Trigonal Ca3Cd2Cu2As4 from first principles

Ca3Cd2Cu2As4 was modelled from Ca3Mg2Cu2As4 (P-3m1; itself a constructed crystal) by replacing Mg by Cd.

We optimised the atoms and lattice with plane-wave r2SCAN in our DFT code, keeping the symmetry. For comparison we relaxed it with the hybrid HSE06 (our DFT code), PBEsol (our DFT code) and the machine-learned potential PET-OMAD-S.

Computing times, on virtual CPUs of a shared AMD EPYC server
Method | k-points | One run
r2SCAN (our DFT code) | 8×8×2 | 63 s on 1 CPU
PBEsol (our DFT code) | 8×8×2 | 38 s on 1 CPU
HLE17 (VASP) | 8×8×2 | not given
SCAN (GPAW) | 8×8×2 | not given
DSH (our DFT code) | 5×5×1 | 43 s on 2 CPUs
HSE06 (our DFT code) | 8×8×2 | 37 s on 8 CPUs
PET-OMAD-S | n/a | under 1 s on 1 CPU
One run is the wall time to compute the 11-atom cell from scratch, at fixed geometry with those k-points, plus any analysis of its bands, orbitals and charges, which differs between methods. One run of DSH (our DFT code) leaves out the run for its permittivity.

Band gap (eV): r2SCAN gives 0.53, HSE06 gives 0.91, PBEsol gives 0.22
Formation energy (eV/atom): r2SCAN gives −0.843, HSE06 gives −0.827, PBEsol gives −0.706, PET-OMAD-S gives −0.708
Volume per atom (Å³): r2SCAN gives 21.67, HSE06 gives 21.93, PBEsol gives 21.00, PET-OMAD-S gives 21.06
Bulk modulus (GPa): PBEsol gives 63, PET-OMAD-S gives 60
Harmonic-mean electron mass (m_e): r2SCAN gives 0.748, HSE06 gives 0.091
Harmonic-mean hole mass (m_e): r2SCAN gives 0.12, HSE06 gives 0.14
Shear modulus (GPa): PBEsol gives 40, PET-OMAD-S gives 37
Debye temperature from elasticity (K): PBEsol gives 321, PET-OMAD-S gives 310

In r2SCAN the valence edge is mainly As p and Cu d.

At 0 K, r2SCAN finds no imaginary vibration at the zone centre.

The crystal is trigonal (P-3m1). Its primitive cell in extended XYZ format, in Å:
11
Lattice="4.2624 0 0 -2.1312 3.6913 0 0 0 15.1531" pbc="T T T"
Cd 0 2.461 6.625
Cd 2.131 1.23 8.528
Ca 0 0 0
Ca 0 0 3.905
Ca 0 0 11.248
Cu 0 2.461 13.17
Cu 2.131 1.23 1.983
As 0 2.461 1.951
As 2.131 1.23 13.203
As 0 2.461 9.518
As 2.131 1.23 5.635